Relaxed structures from a DFT study of a Si dangling bond (backed by one Ge, one O and one Si) near the interface of HfO2/SiO2 on Si0.75Ge0.25(001) strained to Si

They can include metastable forms and reference structures, such as a clean host or a free molecule. Learned potentials proposed many of the starting structures, and made any amorphous part.

A reaction's end (Ge22H6Hf33NO130Si100, net moment 1 μB), relaxed in r2SCAN:
292
Lattice="10.8885 0 0 0 10.8885 0 1.0626 -0.3853 38.1647" pbc="T T T"
O 2.837 2.77 0.093
O 8.304 8.14 0.142
Si 4.045 3.866 0.234
Si 9.472 9.273 0.213
Si 1.589 1.753 0.339
Si 1.993 7.06 0.304
Si 4.062 9.394 0.294
Si 7.2 6.983 0.413
Si 7.498 1.805 0.498
Si 9.136 3.576 0.498
Si 0.238 8.139 1.512
Ge 2.819 0.061 1.556
Si 8.509 0.054 1.647
Si 5.671 2.776 1.62
Ge 5.581 8.183 1.641
Ge 8.295 5.393 1.747
Si 3.064 5.509 1.65
Ge 0.06 2.757 1.776
Si 4.286 1.38 2.951
Ge 1.549 4.215 3.008
Si 9.8 6.794 2.975
Si 1.511 9.525 2.982
Ge 7.012 9.617 2.98
Si 6.907 4.094 3.147
Si 4.327 6.81 3.122
Si 9.758 1.297 3.186
Si 5.604 0.044 4.386
Ge 2.923 2.741 4.37
Si 8.336 2.715 4.439
Si 0.192 5.51 4.447
Si 2.902 8.203 4.382
Ge 8.393 8.164 4.361
Si 0.249 -0.042 4.482
Si 5.641 5.475 4.527
Si 1.578 1.372 5.816
Si 6.966 1.37 5.768
Si 4.247 4.109 5.799
Si 9.723 4.099 5.792
Si 7.031 6.834 5.837
Si 1.556 6.858 5.768
Si 9.731 9.524 5.788
Si 4.275 9.552 5.781
Si 2.955 0.046 7.179
Ge 8.345 0.005 7.153
Ge 5.601 2.721 7.157
Si 11.085 2.736 7.172
Ge 2.893 5.486 7.176
Si 8.397 5.474 7.185
Si 5.645 8.197 7.179
Ge 11.057 8.152 7.184
Si 9.723 1.376 8.542
Si 4.282 1.374 8.6
Si 1.528 4.109 8.562
Ge 6.982 4.125 8.557
Si 4.302 6.825 8.561
Si 9.712 6.8 8.612
Si 6.997 9.535 8.578
Ge 1.558 9.572 8.556
Si 5.678 0.029 9.948
Si 11.023 0.006 9.926
Si 2.936 2.799 9.911
Ge 8.343 2.706 9.965
Si 5.612 5.472 9.964
Si 11.082 5.453 9.967
Ge 2.949 8.18 9.973
Si 8.344 8.175 9.96
Si 1.546 1.401 11.143
Si 9.681 4.124 11.303
Si 1.55 6.81 11.347
Si 6.966 6.824 11.316
Si 4.361 9.564 11.309
Si 6.984 1.348 11.411
Si 4.284 4.119 11.379
Si 9.681 9.537 11.361
Ge 2.95 0.116 12.524
Ge 11.044 2.671 12.548
Si 2.957 5.541 12.738
Ge 8.307 5.462 12.734
Si 11.084 8.181 12.7
Si 8.319 -0.034 12.798
Si 5.634 2.733 12.776
Ge 5.668 8.192 12.777
Ge 1.541 4.077 13.923
Si 1.636 9.603 13.884
Si 9.767 1.306 14.039
Si 4.265 1.344 14.101
Si 9.723 6.862 14.102
Si 6.947 4.078 14.203
Si 4.227 6.91 14.226
Ge 7.021 9.532 14.371
Si 0.536 0.191 15.299
Si 2.63 2.518 15.277
Si 8.676 2.898 15.316
Si 10.849 5.192 15.253
Si 3.248 8.791 15.367
Si 5.045 10.435 15.421
Si 5.835 5.755 15.501
Si 8.242 7.848 15.651
O 1.562 1.377 15.764
O 9.733 4.081 15.775
O 7.061 6.754 15.91
O 3.064 3.376 16.571
O 8.255 2.058 16.658
O 11.145 10.242 16.688
H 5.282 -0.031 16.831
O 2.457 8.669 16.839
O 5.138 5.433 16.952
H 1.624 5.858 17.135
O 8.898 8.092 17.144
H 3.246 6.006 17.388
Si 1.258 9.418 17.681
O 6.437 3.406 17.834
N 2.384 5.638 17.783
Si 7.823 2.627 18.111
Si 2.536 3.627 18.105
O 10.078 5.918 18.114
O 0.845 3.762 18.192
Si 5.385 4.534 18.287
Si 9.801 7.501 18.365
O 11.233 8.273 18.393
H 2.198 6.152 18.641
O 2.604 2.071 18.712
O 9.058 3.524 18.663
Si 10.398 4.447 18.785
O 1.952 10.373 18.779
O 3.965 4.084 18.89
O 7.417 1.454 19.12
O 6.156 5.386 19.431
Si 2.045 0.891 19.614
O 9.035 7.705 19.805
O 11.409 1.298 20.035
O 6.67 10.036 20.165
O 10.668 4.739 20.347
Si 7.516 0.525 20.426
O 9.111 0.255 20.632
O 2.907 0.653 20.974
Si 6.429 5.126 21
Si 10.389 1.028 21.223
O 7.849 4.488 21.39
Si 9.22 7.973 21.399
Hf 6.007 8.769 21.5
O 5.286 4.138 21.616
O 6.39 6.629 21.638
O 10.377 8.956 21.748
O 7.045 1.213 21.802
O 3.252 5.754 21.808
Hf 9.76 4.452 22.014
O 4.141 8.216 21.993
O 10.047 2.408 22.085
O 7.875 8.535 22.224
O 2.838 3.153 22.331
O 9.362 6.57 22.259
O 1.551 7.686 22.307
Si 3.886 4.365 22.352
O 11.064 0.275 22.495
Si 3.019 7.182 22.525
O 5.393 10.262 22.743
Hf 3.14 1.037 22.886
O 11.323 4.82 23.317
Hf 0.707 9.231 23.284
O 2.603 9.96 23.422
Hf 7.599 6.61 23.481
Hf 6.574 0.84 23.693
O 4.886 1.935 23.74
O 1.608 1.8 23.896
O 3.843 4.606 24.008
O 6.48 4.997 23.992
Hf 10.448 1.526 24.124
O 8.881 4.847 24.132
O 8.415 1.955 24.171
O 3.355 7.214 24.198
O 5.885 7.608 24.165
Hf 1.861 3.813 24.345
Hf 4.437 9.204 24.304
O 11.474 7.824 24.823
Hf 10.44 6.029 24.901
O 8.727 7.433 24.949
O 10.654 10.586 24.896
Hf 5.05 5.923 25.143
O 6.232 10.133 25.054
O 3.73 0.3 25.246
Hf 7.511 3.59 25.172
O 11.011 3.057 25.421
O 1.385 5.47 25.641
O 6.578 1.661 25.701
Hf 4.542 2.179 25.877
O 2.724 3 26.069
O 5.59 3.998 26.092
Hf 2.162 7.304 26.179
O 3.725 8.752 26.205
O 6.694 6.273 26.488
O 3.765 6.01 26.667
O 8.614 9.756 26.681
O 9.798 5.991 26.776
Hf 6.832 -0.255 26.917
Hf 8.303 7.574 26.945
O 1.465 0.763 27.021
O 1.288 9.107 27.039
Hf 10.532 10.409 26.953
O 7.999 3.747 27.066
Hf 3.029 10.458 27.081
O 9.929 1.441 27.195
Hf 0.943 2.703 27.324
O 4.696 0.889 27.525
O 6.501 8.812 27.724
Hf 6.509 4.905 28.048
O 1.949 6.891 28.238
O 9.975 7.935 28.191
O 7.27 1.123 28.35
O 10.392 3.903 28.364
Hf 8.88 2.485 28.54
O 2.243 3.778 28.485
O 4.906 3.665 28.622
Hf 3.384 5.458 28.656
O 8.024 6.16 28.707
Hf 9.957 5.844 28.916
O 5.226 6.381 29.01
O 2.775 9.704 29.044
O 10.624 10.324 29.037
Hf 0.835 8.499 29.146
Hf 5.598 1.871 29.362
O 0.923 1.857 29.513
O 7.3 3.457 29.563
Hf 5.768 8.318 29.552
O 5.415 10.476 29.826
O 3.73 1.497 30.061
O 11.07 6.922 30.281
O 9.276 1.868 30.435
Hf 2.357 2.958 30.365
O 2.906 5.101 30.544
O 7.383 8.188 30.532
Hf 10.898 0.478 30.749
Hf 3.616 10.354 30.69
O 9.535 4.654 30.899
O 4.411 8.461 31.059
O 0.908 9.349 31.055
O 5.849 2.496 31.401
Hf 7.925 3.231 31.555
O 1.945 0.844 31.765
O 1.052 3.677 31.815
Si 10.573 4.491 32.118
Si 7.707 8.391 32.102
O 3.498 3.368 32.236
O 7.071 4.917 32.234
Hf 11.159 7.856 32.308
O 9.878 0.084 32.441
O 2.389 7.201 32.423
O 9.167 7.829 32.371
O 7.459 9.94 32.472
Hf 2.509 5.172 32.62
Si 4.83 2.589 32.676
O 7.801 1.694 32.791
O 11.23 5.8 32.788
O 6.496 7.578 32.919
O 3.209 9.825 32.866
O 4.259 1.104 33.045
Si 8.404 0.235 33.083
O 4.719 5.93 33.101
Hf 4.05 7.939 33.124
Si 2.745 0.464 33.153
O 9.75 3.574 33.217
Si 6.369 5.925 33.249
O 5.435 3.309 34.011
O 11.191 8.71 34.099
O 1.92 0.77 34.471
O 2.433 5.177 34.584
O 8.255 0.051 34.707
O 7.177 5.824 34.664
Si 9.97 3.422 34.878
O 3.411 7.59 34.982
O 11.498 2.874 35.217
O 8.779 2.494 35.419
O 9.63 4.901 35.422
O 9.252 7.456 35.406
O 3.479 2.532 35.489
Si 5.106 2.787 35.537
Si 10.751 8.124 35.529
Si 1.947 1.953 35.591
Si 8.481 6.047 35.62
Si 2.432 6.428 35.605
Si 7.796 1.226 35.717
O 6.184 1.553 35.671
O 11.813 6.96 35.889
O 5.439 3.78 36.792
O 10.809 9.197 36.78
O 1.849 1.264 37.054
O 2.84 5.854 37.076
O 7.867 5.971 37.123
O 8.117 0.762 37.222
H 10.698 3.629 37.346
H 5.778 9.584 37.253
O 4.009 7.913 37.983

A reaction's end (Ge22H6Hf33NO130Si100, net moment 1 μB), relaxed in r2SCAN:
292
Lattice="10.8885 0 0 0 10.8885 0 1.0626 -0.3853 38.1647" pbc="T T T"
O 2.849 2.774 0.08
O 8.317 8.144 0.128
Si 4.054 3.873 0.224
Si 9.481 9.281 0.203
Si 1.6 1.758 0.33
Si 2.005 7.068 0.296
Si 4.077 9.398 0.279
Si 7.211 6.99 0.405
Si 7.509 1.813 0.489
Si 9.15 3.582 0.486
Ge 2.835 0.066 1.541
Si 0.251 8.15 1.499
Si 8.521 0.062 1.636
Si 5.684 2.786 1.609
Si 3.077 5.516 1.639
Ge 5.595 8.191 1.631
Ge 8.312 5.4 1.735
Ge 0.074 2.764 1.766
Si 4.303 1.385 2.937
Ge 1.566 4.22 2.995
Si 9.818 6.801 2.961
Si 1.527 9.531 2.969
Ge 7.027 9.624 2.969
Si 6.924 4.101 3.135
Si 4.343 6.816 3.109
Si 9.774 1.303 3.175
Ge 8.411 8.171 4.346
Si 5.622 0.052 4.372
Ge 2.941 2.746 4.356
Si 8.354 2.723 4.426
Si 0.213 5.516 4.431
Si 2.919 8.209 4.367
Si 0.266 -0.037 4.468
Si 5.658 5.483 4.513
Si 1.598 1.376 5.799
Si 6.985 1.378 5.753
Si 4.268 4.115 5.785
Si 9.745 4.106 5.775
Si 7.05 6.841 5.82
Si 1.578 6.86 5.753
Si 9.748 9.53 5.774
Si 4.294 9.558 5.764
Ge 8.365 0.017 7.139
Ge 5.62 2.725 7.144
Si 2.975 0.051 7.162
Si 0.221 2.742 7.153
Ge 2.92 5.493 7.164
Si 8.419 5.482 7.164
Si 5.667 8.207 7.16
Ge 11.075 8.15 7.162
Si 9.749 1.387 8.526
Si 1.556 4.11 8.542
Ge 7.011 4.13 8.536
Si 4.335 6.833 8.547
Ge 1.577 9.568 8.528
Si 4.302 1.378 8.586
Si 9.727 6.807 8.595
Si 7.013 9.548 8.56
Si 5.697 0.036 9.939
Si 11.048 0.002 9.894
Si 2.964 2.804 9.9
Si 11.1 5.449 9.935
Si 5.657 5.479 9.946
Ge 2.973 8.189 9.949
Si 8.363 8.194 9.938
Ge 8.364 2.716 9.955
Si 1.573 1.384 11.111
Si 9.717 4.132 11.299
Si 1.567 6.804 11.299
Si 7.01 6.839 11.307
Si 4.378 9.57 11.298
Si 9.694 9.557 11.338
Si 7.009 1.353 11.404
Si 4.334 4.127 11.355
Ge 2.977 0.13 12.522
Ge 11.049 2.619 12.508
Si 11.11 8.194 12.629
Si 2.973 5.529 12.681
Ge 8.367 5.503 12.729
Si 8.334 -0.025 12.807
Si 5.693 2.757 12.775
Ge 5.668 8.175 12.758
Ge 1.563 4.027 13.807
Si 1.639 9.606 13.85
Si 9.762 1.33 14.067
Si 4.311 1.357 14.089
Si 7.016 4.131 14.194
Si 4.195 6.907 14.189
Ge 7.007 9.523 14.345
Si 9.969 7.077 14.383
Si 2.636 2.507 15.218
Si 11.049 5.204 15.233
Si 0.534 0.178 15.29
Si 8.767 3.008 15.345
H 10.734 8.004 15.36
Si 3.229 8.781 15.352
Si 5.035 10.422 15.403
Si 5.78 5.741 15.46
O 1.578 1.365 15.713
Si 8.159 7.838 15.688
O 9.909 4.113 15.81
O 6.961 6.767 15.925
N 1.376 5.883 16.221
H 2.223 5.371 16.407
O 3.004 3.304 16.593
O 8.217 2.219 16.673
O 11.168 10.305 16.73
H 5.288 -0.049 16.813
O 2.462 8.711 16.839
O 5.049 5.361 16.875
H 1.215 6.595 16.914
O 8.758 8.058 17.212
Si 1.234 9.385 17.683
O 6.465 3.535 18.042
O 10.034 5.897 18.147
Si 7.856 2.712 18.17
Si 2.57 3.316 18.154
O 1.05 3.895 18.332
Si 5.288 4.616 18.284
O 11.173 8.23 18.317
Si 9.735 7.48 18.375
O 2.689 1.821 18.727
O 9.204 3.472 18.698
O 3.811 4.156 18.815
Si 10.489 4.483 18.836
O 1.889 10.219 18.904
O 7.441 1.487 19.116
O 5.918 5.552 19.451
Si 2.045 0.726 19.711
O 9.004 7.706 19.829
O 0.562 1.296 20.075
O 6.661 10.064 20.149
Si 7.522 0.544 20.414
O 10.694 4.781 20.402
O 9.119 0.262 20.604
Si 6.364 5.184 20.969
O 2.916 0.554 21.055
Si 10.377 1.039 21.229
O 7.81 4.535 21.251
Si 9.186 7.983 21.417
Hf 5.984 8.796 21.478
O 5.264 4.152 21.605
O 6.363 6.658 21.668
O 7.059 1.21 21.805
O 3.232 5.753 21.83
O 10.347 8.958 21.765
Hf 9.694 4.463 22.005
O 10.014 2.421 22.072
O 4.131 8.226 22.052
O 7.838 8.563 22.231
O 2.832 3.135 22.333
O 9.314 6.58 22.279
O 1.531 7.695 22.318
Si 3.868 4.359 22.359
O 11.028 0.282 22.509
Si 2.995 7.181 22.537
O 5.378 10.272 22.741
Hf 3.131 1.03 22.964
O 11.273 4.809 23.317
Hf 0.678 9.233 23.298
Hf 7.558 6.63 23.504
O 2.569 9.949 23.462
Hf 6.562 0.846 23.696
O 4.888 1.955 23.748
O 1.573 1.81 23.907
O 3.819 4.594 24.017
O 6.448 5 23.985
Hf 10.417 1.536 24.132
O 8.839 4.856 24.123
O 8.39 1.975 24.171
O 3.327 7.201 24.213
O 5.859 7.608 24.208
Hf 1.826 3.825 24.344
Hf 4.423 9.188 24.291
O 11.443 7.825 24.828
Hf 10.409 6.03 24.898
O 10.619 10.596 24.903
O 8.706 7.446 24.957
O 6.204 10.143 25.054
O 3.699 0.334 25.221
Hf 7.483 3.599 25.179
Hf 5.019 5.916 25.151
O 10.981 3.068 25.429
O 1.359 5.477 25.634
O 6.563 1.665 25.71
Hf 4.525 2.193 25.888
O 2.7 3.006 26.068
O 5.569 4.005 26.097
Hf 2.138 7.311 26.176
O 3.699 8.767 26.194
O 6.681 6.264 26.489
O 3.74 6.017 26.674
O 8.585 9.762 26.688
O 9.772 5.99 26.774
Hf 6.8 -0.252 26.92
O 1.438 0.767 27.014
Hf 8.279 7.58 26.951
O 1.264 9.112 27.034
Hf 10.503 10.411 26.957
O 7.978 3.749 27.07
Hf 3.003 10.467 27.069
O 9.907 1.444 27.196
Hf 0.923 2.707 27.325
O 4.675 0.881 27.516
O 6.475 8.808 27.719
Hf 6.493 4.908 28.058
O 1.928 6.897 28.236
O 9.957 7.94 28.185
O 7.25 1.125 28.354
O 10.373 3.906 28.365
Hf 8.86 2.487 28.541
O 2.224 3.785 28.485
O 4.888 3.659 28.619
Hf 3.362 5.465 28.658
O 8.006 6.165 28.713
Hf 9.939 5.847 28.914
O 5.208 6.38 29.011
O 2.755 9.713 29.029
O 10.604 10.327 29.04
Hf 0.818 8.504 29.142
Hf 5.583 1.871 29.368
O 0.91 1.86 29.51
O 7.284 3.462 29.566
Hf 5.75 8.32 29.552
O 5.395 10.476 29.823
O 3.714 1.498 30.058
O 11.052 6.929 30.277
O 9.263 1.873 30.435
Hf 2.343 2.961 30.363
O 2.891 5.104 30.545
O 7.368 8.198 30.528
Hf 10.885 0.483 30.748
Hf 3.591 10.353 30.682
O 9.523 4.659 30.896
O 4.386 8.46 31.049
O 0.905 9.353 31.05
O 5.837 2.496 31.399
Hf 7.914 3.235 31.556
O 1.933 0.848 31.763
O 1.039 3.679 31.814
Si 10.561 4.495 32.115
Si 7.696 8.397 32.097
O 3.487 3.371 32.233
O 7.058 4.922 32.229
Hf 11.149 7.86 32.303
O 9.866 0.086 32.439
O 2.377 7.203 32.421
O 9.156 7.836 32.365
O 7.447 9.945 32.47
Hf 2.497 5.175 32.621
Si 4.818 2.592 32.674
O 7.79 1.698 32.79
O 11.218 5.804 32.783
O 6.483 7.583 32.912
O 3.197 9.829 32.86
O 4.249 1.107 33.044
Si 8.392 0.238 33.082
O 4.709 5.934 33.099
Hf 4.039 7.942 33.12
Si 2.735 0.467 33.151
O 9.738 3.577 33.212
Si 6.359 5.93 33.246
O 5.43 3.312 34.004
O 11.186 8.715 34.092
O 1.912 0.774 34.468
O 2.423 5.181 34.583
O 8.247 0.054 34.705
O 7.172 5.832 34.658
Si 9.963 3.426 34.874
O 3.4 7.596 34.976
O 11.492 2.878 35.208
O 8.772 2.498 35.415
O 9.625 4.906 35.414
O 9.247 7.463 35.396
O 3.475 2.54 35.48
Si 5.102 2.792 35.532
Si 10.746 8.131 35.522
Si 1.943 1.958 35.586
Si 8.477 6.054 35.614
Si 2.424 6.434 35.603
Si 7.791 1.23 35.714
O 6.178 1.557 35.668
O 11.806 6.965 35.884
O 5.441 3.79 36.78
O 10.81 9.209 36.768
O 1.851 1.27 37.049
O 2.838 5.861 37.071
O 7.867 5.978 37.117
O 8.116 0.766 37.218
H 5.793 9.585 37.237
H 10.712 3.634 37.334
O 4.026 7.914 37.968

A reaction's end (Ge22H6Hf33NO130Si100, net moment 1 μB), relaxed in r2SCAN:
292
Lattice="10.8885 0 0 0 10.8885 0 1.0626 -0.3853 38.1647" pbc="T T T"
O 2.814 2.756 0.088
O 8.283 8.126 0.133
Si 4.022 3.851 0.223
Si 9.45 9.259 0.198
Si 1.566 1.738 0.33
Si 1.973 7.048 0.293
Si 4.044 9.381 0.281
Si 7.178 6.969 0.401
Si 7.477 1.791 0.487
Si 9.117 3.562 0.487
Ge 2.801 0.048 1.544
Si 0.218 8.129 1.499
Si 8.491 0.041 1.635
Si 5.652 2.765 1.609
Si 3.046 5.497 1.638
Ge 5.562 8.171 1.63
Ge 8.276 5.38 1.735
Ge 10.929 2.745 1.767
Si 4.269 1.367 2.939
Ge 1.532 4.204 2.997
Si 9.782 6.782 2.962
Si 1.493 9.512 2.971
Ge 6.994 9.606 2.969
Si 6.889 4.082 3.135
Si 4.309 6.798 3.11
Si 9.739 1.284 3.176
Ge 8.377 8.152 4.348
Si 5.588 0.034 4.374
Ge 2.906 2.729 4.357
Si 8.319 2.704 4.428
Si 0.175 5.5 4.435
Si 2.885 8.191 4.37
Si 5.624 5.465 4.515
Si 0.232 10.835 4.471
Si 1.562 1.361 5.803
Si 6.949 1.359 5.756
Si 4.232 4.098 5.786
Si 9.707 4.088 5.779
Si 1.539 6.846 5.757
Si 7.016 6.823 5.824
Si 4.259 9.541 5.768
Si 9.715 9.512 5.776
Ge 8.33 -0.005 7.14
Ge 5.587 2.712 7.147
Si 2.94 0.036 7.166
Si 11.071 2.725 7.16
Ge 2.877 5.473 7.163
Si 8.383 5.465 7.171
Ge 11.043 8.142 7.173
Si 5.631 8.187 7.166
Si 9.71 1.364 8.529
Ge 6.973 4.115 8.545
Si 4.289 6.812 8.544
Ge 1.543 9.564 8.545
Si 4.266 1.365 8.587
Si 1.514 4.098 8.552
Si 9.698 6.79 8.6
Si 6.982 9.527 8.565
Si 5.665 0.024 9.933
Si 11.01 -0.001 9.918
Si 2.918 2.786 9.903
Si 5.602 5.462 9.948
Si 8.334 8.17 9.945
Ge 8.337 2.696 9.954
Si 11.067 5.441 9.956
Ge 2.935 8.168 9.955
Si 1.524 1.396 11.144
Si 9.677 4.109 11.3
Si 1.534 6.801 11.331
Si 6.958 6.818 11.295
Si 4.346 9.555 11.284
Si 6.975 1.34 11.396
Si 4.274 4.108 11.361
Si 9.669 9.529 11.352
Ge 2.93 0.094 12.507
Ge 11.037 2.665 12.57
Si 2.947 5.532 12.712
Ge 8.3 5.46 12.713
Ge 5.658 8.189 12.747
Si 11.069 8.169 12.69
Si 8.31 -0.036 12.789
Si 5.628 2.727 12.76
Ge 1.543 4.089 13.93
Si 1.618 9.587 13.882
Si 4.261 1.318 14.069
Si 9.742 1.297 14.058
Si 9.723 6.836 14.093
Si 6.94 4.085 14.18
Si 4.215 6.908 14.183
Ge 7.014 9.518 14.349
Si 2.63 2.492 15.234
Si 0.524 0.175 15.303
Si 8.659 2.916 15.316
Si 10.87 5.202 15.285
Si 3.236 8.761 15.351
Si 5.031 10.41 15.397
Si 5.81 5.764 15.46
Si 8.235 7.831 15.625
O 1.543 1.378 15.742
O 9.751 4.07 15.767
O 7.032 6.76 15.905
O 3.084 3.267 16.586
O 8.173 2.128 16.666
O 11.182 10.254 16.72
H 5.263 -0.051 16.81
O 2.471 8.644 16.84
O 5.073 5.458 16.89
O 8.89 8.076 17.118
Si 1.266 9.368 17.685
O 6.459 3.547 17.927
Si 7.846 2.724 18.138
Si 2.587 3.358 18.123
O 10.091 5.916 18.1
O 1.065 3.962 18.218
Si 5.303 4.623 18.251
Si 9.789 7.493 18.349
O 11.21 8.267 18.394
O 9.206 3.503 18.599
H 5.429 8.145 18.637
O 2.68 1.887 18.759
O 3.816 4.209 18.788
Si 10.5 4.493 18.788
O 1.995 10.247 18.84
O 7.42 1.586 19.171
H 4.097 8.912 19.195
O 5.953 5.507 19.441
N 4.798 8.21 19.431
H 4.321 7.315 19.499
Si 2.064 0.744 19.703
O 8.991 7.695 19.768
O 0.56 1.253 20.05
O 6.655 10.149 20.148
Si 7.517 0.598 20.439
O 10.691 4.734 20.361
O 9.112 0.288 20.582
O 2.924 0.531 21.042
Si 6.348 5.144 20.979
Si 10.378 1.032 21.22
O 7.798 4.502 21.25
Si 9.138 7.97 21.37
Hf 5.888 8.788 21.361
O 5.237 4.107 21.581
O 6.292 6.617 21.669
O 7.073 1.253 21.835
O 3.241 5.747 21.824
O 10.303 8.935 21.75
Hf 9.693 4.459 21.99
O 10.027 2.416 22.063
O 7.765 8.527 22.131
O 9.275 6.563 22.228
O 4.111 8.221 22.201
O 2.804 3.115 22.318
O 1.512 7.669 22.312
Si 3.849 4.331 22.352
O 11.011 0.26 22.496
Si 2.963 7.143 22.587
O 5.293 10.307 22.702
Hf 3.128 0.988 22.97
O 11.267 4.805 23.301
Hf 11.526 9.207 23.29
Hf 7.518 6.62 23.473
O 2.514 9.935 23.474
Hf 6.521 0.825 23.686
O 4.861 1.959 23.753
O 1.561 1.784 23.902
O 3.8 4.566 24.007
O 6.434 4.978 23.977
Hf 10.4 1.511 24.124
O 8.825 4.832 24.093
O 8.381 1.953 24.177
O 3.28 7.138 24.25
O 5.838 7.566 24.245
Hf 1.807 3.796 24.336
Hf 4.417 9.151 24.258
O 11.414 7.794 24.821
Hf 10.383 6.002 24.894
O 8.677 7.416 24.939
O 10.589 10.566 24.89
O 6.199 10.102 25.019
O 3.693 0.315 25.207
Hf 7.473 3.574 25.165
Hf 5.001 5.88 25.16
O 10.96 3.048 25.417
O 1.328 5.445 25.64
O 6.54 1.63 25.701
Hf 4.504 2.172 25.888
O 2.678 2.985 26.064
O 5.555 3.976 26.09
Hf 2.114 7.281 26.171
O 3.669 8.744 26.172
O 6.66 6.23 26.499
O 3.718 5.983 26.681
O 8.563 9.729 26.679
O 9.733 5.957 26.765
Hf 8.253 7.547 26.937
Hf 10.482 10.383 26.945
Hf 6.779 10.608 26.894
O 1.416 0.741 26.997
O 1.237 9.083 27.027
Hf 2.982 10.437 27.049
O 7.957 3.715 27.063
O 9.888 1.416 27.185
Hf 0.902 2.681 27.315
O 4.653 0.846 27.51
O 6.445 8.785 27.708
Hf 6.472 4.873 28.058
O 1.907 6.869 28.239
O 9.934 7.904 28.176
O 7.228 1.087 28.341
O 10.348 3.875 28.359
Hf 8.836 2.452 28.529
O 2.199 3.756 28.484
O 4.866 3.621 28.61
Hf 3.339 5.437 28.657
O 7.983 6.131 28.718
Hf 9.913 5.817 28.907
O 5.186 6.348 29.015
O 2.733 9.686 29.014
O 10.577 10.297 29.03
Hf 11.682 8.475 29.132
Hf 5.56 1.83 29.36
O 0.887 1.828 29.505
Hf 5.726 8.294 29.542
O 7.26 3.423 29.561
O 5.368 10.45 29.825
O 3.688 1.468 30.055
O 11.024 6.902 30.274
O 9.238 1.839 30.429
Hf 2.319 2.93 30.36
O 2.867 5.072 30.546
O 7.344 8.178 30.52
Hf 10.859 0.453 30.739
Hf 3.559 10.323 30.672
O 9.498 4.625 30.895
O 4.359 8.43 31.041
O 0.887 9.325 31.041
O 5.813 2.463 31.396
Hf 7.89 3.203 31.548
O 1.908 0.82 31.761
O 1.015 3.648 31.813
Si 10.536 4.465 32.112
Si 7.671 8.37 32.09
O 3.462 3.34 32.233
O 7.034 4.889 32.226
Hf 11.125 7.83 32.292
O 9.843 0.054 32.434
O 2.352 7.173 32.417
O 9.131 7.808 32.358
O 7.422 9.916 32.472
Hf 2.472 5.144 32.617
Si 4.795 2.561 32.671
O 7.77 1.669 32.789
O 11.193 5.775 32.78
O 6.459 7.553 32.902
O 3.172 9.8 32.857
O 4.224 1.08 33.05
Si 8.371 0.209 33.079
Si 2.711 0.438 33.147
O 4.684 5.905 33.096
Hf 4.014 7.913 33.109
O 9.716 3.549 33.214
Si 6.334 5.901 33.238
O 5.405 3.284 34.002
O 11.161 8.686 34.085
O 1.888 0.746 34.467
O 2.398 5.154 34.582
O 8.226 0.028 34.705
O 7.147 5.806 34.653
Si 9.938 3.4 34.873
O 3.378 7.57 34.971
O 11.467 2.852 35.212
O 8.748 2.473 35.418
O 9.599 4.88 35.417
O 9.222 7.437 35.396
O 3.449 2.511 35.485
Si 5.077 2.765 35.529
Si 10.722 8.105 35.516
Si 1.917 1.931 35.583
Si 8.451 6.028 35.609
Si 2.401 6.41 35.596
Si 7.767 1.204 35.711
O 6.154 1.531 35.669
O 11.783 6.942 35.885
O 5.412 3.762 36.78
O 10.781 9.183 36.765
O 1.822 1.245 37.05
O 2.814 5.841 37.069
O 7.838 5.957 37.114
O 8.089 0.742 37.218
H 5.76 9.571 37.241
H 10.683 3.617 37.337
O 3.991 7.899 37.971
